Relaxed structures: Cd3Ru on amorphous SiO2

The learned potential PET-MAD made the oxide and the electrode by melting and quenching. DFT then relaxed the atoms toward forces of 0.1 eV/Å.

A periodic stack of oxide and electrode (Cd47O68Ru15Si34), relaxed in r2SCAN:
164
Lattice="10.5 0 0 0 10.5 0 0 0 25.3227" pbc="T T T"
Si 6.169 5.384 0.297
Si 3.425 6.512 0.436
O 8.554 3.161 0.492
O 2.572 5.171 0.826
Si 3.617 0.809 0.928
O 4.939 6.217 0.87
Si 10.436 7.673 0.92
O 4.962 10.365 0.898
O 7.554 0.044 0.959
O 0.217 6.083 1.02
O 8.818 7.846 0.959
O 2.978 7.823 1.236
O 0.508 3.407 1.283
O 2.334 10.396 1.264
O 7.36 5.547 1.388
Si 1.154 4.892 1.56
Si 9.518 2.909 1.767
Si 7.984 6.907 1.983
O 3.729 1.97 2.067
O 0.684 8.527 2.1
Si 2.246 8.996 2.053
O 9.373 1.348 2.289
Si 7.878 0.657 2.417
O 6.92 1.929 2.673
O 6.789 7.757 2.656
O 9.036 3.886 2.958
O 9.127 6.607 3.077
O 1.246 4.941 3.179
O 5.237 3.794 3.388
Si 4.036 2.638 3.523
O 3.028 9.319 3.456
O 7.528 10.081 3.599
O 3.041 6.822 3.893
Si 6.343 2.696 3.971
Si 6.892 8.621 4.018
O 2.67 3.046 4.277
O 5.067 1.742 4.506
Si 1.453 4.087 4.549
Si 3.72 8.237 4.466
Si 9.029 3.897 4.576
O 5.332 8.552 4.597
Si 9.268 6.867 4.652
O 7.606 3.117 4.921
O 0.04 3.35 4.959
O 0.321 7.276 4.981
O 8.056 7.936 4.979
Si 1.899 6.799 5.132
O 8.93 5.38 5.252
O 1.838 5.247 5.638
O 2.787 8.031 5.857
Cd 4.108 1.108 7.113
Cd 1.217 0.81 7.212
Cd 6.005 7.292 7.706
Cd 8.17 5.439 7.851
Cd 8.716 8.299 8.108
Cd 5.484 4.491 8.415
Cd 6.722 10.307 8.432
Cd 7.884 2.683 8.639
Cd 3.71 8.605 8.607
Cd 2.867 3.342 8.953
Cd 10.472 4.003 9.036
Cd 0.75 8.88 9.3
Ru 5.234 1.903 9.428
Cd 9.939 1.007 9.737
Cd 1.928 6.136 9.726
Cd 2.745 0.535 10.112
Ru 9.537 6.534 10.132
Cd 4.704 6.49 10.518
Ru 7.401 5.654 10.649
Cd 8.583 9.091 10.919
Cd 5.288 9.844 10.947
Ru 7.382 1.107 10.979
Ru 6.464 3.465 10.992
Ru 2.773 8.483 11.241
Ru 8.886 3.142 11.512
Cd 1.193 2.248 11.737
Cd 0.496 4.816 11.83
Ru 0.45 7.517 11.831
Cd 4.138 2.361 11.912
Ru 0.675 10.104 11.951
Ru 6.807 7.451 12.256
Ru 2.679 6.334 12.592
Ru 9.295 0.947 12.707
Ru 3.254 10.318 12.95
Cd 5.19 5.018 12.997
Ru 4.641 8.02 12.973
Cd 8.461 5.489 13.204
Cd 6.778 10.187 13.389
Cd 7.025 2.693 13.672
Cd 9.227 8.52 13.78
Cd 2.464 3.857 13.887
Ru 9.969 3.229 13.98
Cd 1.708 8.522 14.272
Cd 1.223 1.031 14.429
Cd 0.494 5.975 14.463
Cd 4.396 1.649 14.695
Cd 6.554 7.151 15.021
Cd 3.657 6.434 15.223
Cd 4.597 9.347 15.298
Cd 8.933 1.153 15.497
Cd 8.487 4.273 16.021
Cd 0.866 3.496 16.395
Cd 10.258 9.229 16.578
Cd 7.243 9.729 16.687
Cd 6.444 2.241 16.753
Cd 5.674 5.083 16.877
Cd 2.592 8.372 17.294
Cd 3.635 3.07 17.382
Cd 8.329 7.053 17.352
Cd 1.72 0.749 17.575
Cd 4.548 0.217 17.726
Cd 0.575 6.181 17.772
O 7.132 10.405 19.567
O 8.967 1.823 19.845
O 1.339 2.113 20.04
O 6.253 7.548 19.992
O 6.511 2.571 20.295
O 3.949 2.859 20.271
Si 7.517 1.303 20.408
Si 6.641 9.071 20.429
O 0.978 5.956 20.533
Si 10.312 2.178 20.666
O 5.417 5.039 20.691
Si 5.312 3.433 20.965
Si 2.615 2.398 21.057
Si 6.07 6.433 21.228
O 10.15 3.695 21.286
O 5.585 9.779 21.505
Si 0.884 4.695 21.641
O 7.781 8.89 21.627
O 10.399 1.003 21.75
O 2.712 7.579 21.74
O 7.511 5.978 21.85
Si 1.214 7.025 21.793
O 2.151 3.721 21.888
O 7.516 0.918 22.018
O 2.977 1.172 22.048
O 0.256 8.277 22.128
O 5.165 7.217 22.338
Si 6.91 9.974 22.515
O 5.152 3.172 22.578
O 0.926 5.79 22.866
Si 3.778 7.833 22.933
Si 10.367 0.791 23.327
O 7.537 3.181 23.389
Si 8.081 6.059 23.371
O 3.603 9.409 23.397
Si 2.865 0.37 23.456
Si 9.955 8.507 23.53
O 8.764 7.469 23.606
O 9.381 10.037 23.65
O 1.295 0.233 23.795
O 9.995 2.239 23.945
Si 6.037 2.952 23.916
O 9.167 4.925 23.859
O 6.577 9.609 24.047
Si 8.879 3.375 24.244
O 3.387 6.882 24.187
O 6.754 6.037 24.276
O 6.042 1.487 24.538
O 3.416 1.286 24.701
O 0.431 8.224 24.801
O 5.667 3.911 25.172
Si 6.281 0.104 25.302

A periodic stack of oxide and electrode (Cd47O68Ru15Si34), relaxed in r2SCAN:
164
Lattice="10.5 0 0 0 10.5 0 0 0 27.1441" pbc="T T T"
O 6.579 8.124 0.098
O 5.04 5.962 0.318
Si 3.237 9.077 0.435
Si 4.918 4.408 0.749
O 6.436 3.859 0.882
O 9.098 4.574 0.887
O 6.885 0.138 1.024
Si 10.475 5.454 0.955
Si 5.582 7.301 1.054
O 1.31 4.586 1.262
O 4.319 8.274 1.334
O 2.523 10.176 1.366
Si 7.863 3.843 1.665
O 2.219 2.26 1.928
O 8.27 2.292 1.858
O 3.936 4.321 2.043
O 10.259 6.525 2.149
Si 2.383 3.838 2.214
Si 7.649 0.851 2.252
O 6.423 6.875 2.371
Si 2.235 0.757 2.515
O 8.821 10.337 2.679
O 7.553 4.571 3.088
O 0.818 0.408 3.174
O 6.613 1.08 3.469
Si 7.105 6.049 3.592
O 3.365 0.72 3.671
Si 10.04 6.984 3.682
Si 10.045 10.098 3.698
O 2.068 4.208 3.754
O 10.375 8.544 3.805
O 8.481 6.75 4.108
O 4.553 8.237 4.332
O 0.639 6.256 4.625
O 10.266 2.668 4.714
O 5.945 5.956 4.742
Si 1.859 5.26 4.962
Si 6.412 1.094 5.071
O 9.607 0.137 5.168
Si 3.531 1.088 5.234
Si 4.66 6.834 5.206
O 3.273 6.006 5.274
O 4.986 1.839 5.38
O 6.236 10.042 5.579
Si 9.345 1.657 5.665
O 7.727 1.823 5.734
Si 4.884 9.141 5.684
O 2.253 1.907 5.772
Si 0.899 2.8 5.942
O 3.673 10.167 6.04
O 1.38 4.319 6.209
O 4.968 7.747 6.588
O 10.301 2.063 6.969
Cd 7.532 3.942 8.092
Cd 9.851 9.294 8.23
Cd 8.62 6.484 8.296
Cd 1.766 0.159 8.513
Cd 5.067 2.531 8.499
Cd 5.746 7.025 9.148
Cd 7.025 0.391 9.239
Cd 3.118 5.332 9.576
Cd 2.556 2.533 10.031
Ru 8.103 8.491 10.062
Cd 4.172 0.268 10.379
Cd 0.283 4.262 10.371
Cd 0.472 7.632 10.445
Cd 5.763 4.485 10.693
Cd 8.273 2.925 10.858
Cd 3.398 7.845 10.964
Ru 5.992 8.93 11.091
Cd 9.357 0.199 11.247
Cd 8.578 6.202 11.475
Cd 0.817 2.088 12.408
Cd 1.56 9.636 12.385
Cd 6.411 0.755 12.486
Cd 1.906 5.279 12.578
Cd 5.921 6.823 12.844
Cd 8.053 8.788 12.937
Cd 3.711 1.734 12.994
Ru 7.198 4.338 13.034
Ru 9.806 4.39 13.141
Cd 4.413 4.413 13.317
Ru 8.629 2.048 13.403
Cd 4.335 9.253 13.433
Cd 0.163 7.352 13.457
Ru 10.065 10.453 14.123
Ru 6.209 2.598 14.52
Ru 8.268 6.323 14.526
Ru 2.051 3.407 14.692
Cd 2.222 0.326 15.004
Ru 10.451 2.302 15.12
Ru 8.318 3.793 15.269
Ru 9.167 8.538 15.458
Cd 0.19 5.285 15.639
Cd 5.95 5.302 15.656
Cd 5.004 0.35 15.806
Cd 7.857 0.586 15.76
Cd 6.38 8.248 15.752
Ru 4.104 3.028 15.872
Cd 2.926 5.651 16.133
Cd 1.129 8.01 16.606
Ru 0.063 0.123 16.668
Ru 6.539 2.778 17.058
Cd 1.733 2.301 17.308
Cd 8.589 6.391 17.275
Cd 9.285 2.437 17.65
Cd 8.662 9.261 18.137
Cd 4.706 4.631 18.199
Cd 2.269 10.068 18.266
Cd 4.311 1.714 18.42
Cd 3.508 7.339 18.394
Cd 7.497 4.421 18.955
Cd 7.153 1.047 19.056
Cd 6.399 7.1 19.062
Cd 5.068 9.588 19.255
O 10.207 8.31 20.019
O 0.655 2.907 20.616
O 0.14 5.66 20.788
O 1.365 0.156 21.002
Si 10.119 7.131 21.214
Si 0.309 9.388 21.162
Si 0.037 4.179 21.46
Si 1.276 1.713 21.58
O 8.983 3.857 21.699
O 9.459 10.039 21.781
O 8.659 7.004 21.925
O 0.644 8.076 22.14
O 2.609 2.449 22.194
O 6.443 3.76 22.35
O 3.489 7.769 22.452
O 8.055 1.509 22.585
Si 7.918 3.1 22.637
O 6.298 8.175 22.596
O 0.215 1.57 22.817
Si 9.382 0.657 22.93
O 0.845 4.254 22.875
O 3.258 5.15 22.884
Si 2.383 3.792 23.138
Si 7.605 7.342 23.115
Si 4.825 8.294 23.275
Si 3.213 6.605 23.619
Si 6.563 4.482 23.846
O 6.983 6.013 23.77
O 4.612 9.801 23.805
O 7.93 3.624 24.204
O 8.355 8.13 24.297
O 9.372 0.042 24.399
O 4.563 7.129 24.436
O 2.746 3.343 24.645
O 5.281 4.171 24.735
O 1.974 6.637 24.664
O 4.657 1.591 25.061
Si 9.309 9.116 25.143
Si 4.881 0.011 25.231
Si 4.203 3.105 25.308
O 0.269 8.483 25.305
O 6.414 10.226 25.648
Si 1.188 7.314 25.923
O 3.915 9.886 26.357
O 8.705 9.416 26.613
O 0.261 6.222 26.696
O 4.114 3.461 26.864
O 2.196 7.992 26.989
Si 7.14 9.605 26.952

A periodic stack of oxide and electrode (Cd47O68Ru15Si34), relaxed in r2SCAN:
164
Lattice="10.5 0 0 0 10.5 0 0 0 28.0158" pbc="T T T"
O 5.391 2.141 0.135
O 8.325 8.97 0.778
Si 9.715 8.14 0.893
O 3.328 0.887 1.138
Si 6.852 9.535 1.072
Si 5.972 1.977 1.632
O 0.18 9.225 1.56
O 6.747 0.557 1.715
O 9.952 6.78 1.776
O 6.31 8.409 2.073
O 6.613 3.409 2.171
O 1.123 0.935 2.27
O 4.327 5.018 2.444
O 2.107 6.622 2.35
Si 2.697 1.277 2.611
O 4.683 2.254 2.702
Si 0.572 6.251 2.845
Si 0.154 10.281 2.758
Si 5.235 3.806 3.03
O 0.519 4.646 3.072
O 9.199 0.378 3.248
Si 3.473 6.236 3.154
O 2.293 2.722 3.32
O 4.478 7.456 3.472
Si 5.998 8.003 3.576
O 3.275 0.184 3.692
Si 0.965 3.39 4.006
O 0.764 9.566 4.069
O 10.09 2.571 4.29
O 0.216 6.918 4.273
O 6.988 6.909 4.302
O 6.215 9.345 4.468
Si 9.113 1.309 4.605
O 5.439 4.087 4.584
O 2.948 5.785 4.591
O 7.567 1.715 4.998
Si 3.563 0.172 5.292
O 4.688 1.367 5.441
O 1.541 3.791 5.487
Si 0.655 9.964 5.628
O 9.859 0.454 5.802
Si 2.412 5.084 5.921
Si 7.355 6.754 5.905
Si 0.06 7.029 5.873
O 2.071 0.217 6.002
Si 6.231 1.591 5.994
Si 5.926 9.346 6.082
O 4.285 9.397 6.053
Si 5.408 4.342 6.192
O 8.969 6.657 6.174
O 0.37 8.552 6.384
O 6.505 5.499 6.489
O 1.257 6.096 6.55
O 3.853 4.689 6.663
O 6.689 8.049 6.67
O 6.513 0.19 6.785
O 6.038 2.974 6.83
Cd 10.395 4.018 8.778
Cd 2.065 1.687 9.125
Cd 9.784 1.089 9.152
Cd 2.103 9.413 9.41
Cd 0.955 6.769 9.585
Cd 2.713 4.353 9.733
Cd 3.944 7.078 9.653
Cd 6.803 7.432 9.947
Cd 8.017 3.509 10.14
Cd 4.97 9.723 10.303
Cd 9.46 8.697 10.595
Cd 4.552 2.045 10.662
Cd 7.673 0.713 11.048
Cd 5.291 4.799 10.987
Cd 0.013 5.168 11.653
Cd 7.707 5.764 12.172
Cd 1.458 8.127 12.191
Cd 10.328 0.465 12.32
Cd 1.429 2.877 12.555
Ru 6.613 2.914 12.608
Cd 7.347 8.764 12.649
Cd 2.933 5.431 12.651
Cd 2.747 0.331 12.759
Ru 5.494 0.414 12.755
Ru 9.146 3.072 12.781
Cd 4.248 8.257 12.967
Ru 4.071 2.769 13.28
Cd 9.713 7.207 13.749
Ru 5.547 5.051 13.811
Cd 7.79 0.891 14.185
Ru 7.928 4.339 14.556
Ru 7.107 6.838 14.746
Ru 2.233 7.042 14.839
Cd 0.891 9.622 14.795
Cd 0.357 4.774 14.866
Ru 5.939 9.233 15.036
Ru 4.764 0.81 15.091
Cd 10.162 1.947 15.095
Ru 5.84 2.93 15.074
Ru 4.647 7.105 15.409
Cd 3.366 4.523 15.476
Cd 2.341 1.807 15.576
Cd 8.643 9.004 15.989
Ru 6.099 5.092 16.35
Ru 0.35 7.277 16.324
Cd 3.347 9.322 16.355
Ru 8.759 6.135 16.482
Cd 6.867 0.698 16.936
Cd 8.344 3.3 17.013
Cd 6.408 7.726 17.518
Cd 4.67 2.734 17.562
Cd 2.678 6.713 17.621
Cd 0.2 1.846 17.945
Cd 0.628 9.402 17.924
Cd 2.821 0.769 18.613
Cd 0.011 5.9 18.694
Cd 4.775 5.332 18.833
Cd 7.646 5.432 18.901
Cd 2.163 3.822 19.117
Cd 5.341 9.964 19.103
Cd 7.976 1.273 19.544
Cd 9.601 3.544 20.094
O 9.667 9.347 20.604
O 2.04 8.561 21.199
O 7.613 7.829 21.458
Si 0.603 9.272 21.485
O 0.981 0.334 21.668
O 4.854 8.362 21.702
O 3.267 6.357 21.902
Si 8.786 8.863 21.939
Si 3.28 7.966 22.071
O 5.834 5.931 22.157
Si 6.195 7.525 22.218
O 1.585 2.705 22.565
O 10.248 8.493 22.685
O 3.859 4.041 22.812
Si 4.379 5.562 22.794
Si 1.087 1.226 22.985
O 8.033 9.809 23.055
Si 2.418 3.732 23.505
O 3.04 8.29 23.653
O 1.557 5.078 23.842
O 6.449 7.923 23.771
O 10.255 1.169 23.968
O 2.007 0.479 24.141
O 4.401 6.168 24.309
Si 7.332 9.14 24.383
O 2.706 3.021 24.916
Si 3.586 7.435 24.94
O 10.441 6.762 25.128
Si 0.709 0.513 25.168
O 6.316 10.096 25.214
Si 1.201 5.749 25.298
O 8.461 8.526 25.368
O 0.331 9.54 25.684
O 2.396 6.738 25.793
Si 9.964 8.156 25.842
O 4.409 8.405 25.928
O 0.887 1.664 26.312
Si 1.835 3.007 26.28
O 1.056 4.455 26.322
Si 5.191 9.758 26.356
O 4.12 0.464 26.612
O 2.929 2.796 27.444
O 10.072 7.76 27.398
O 5.975 9.513 27.744
Si 3.908 1.556 27.805
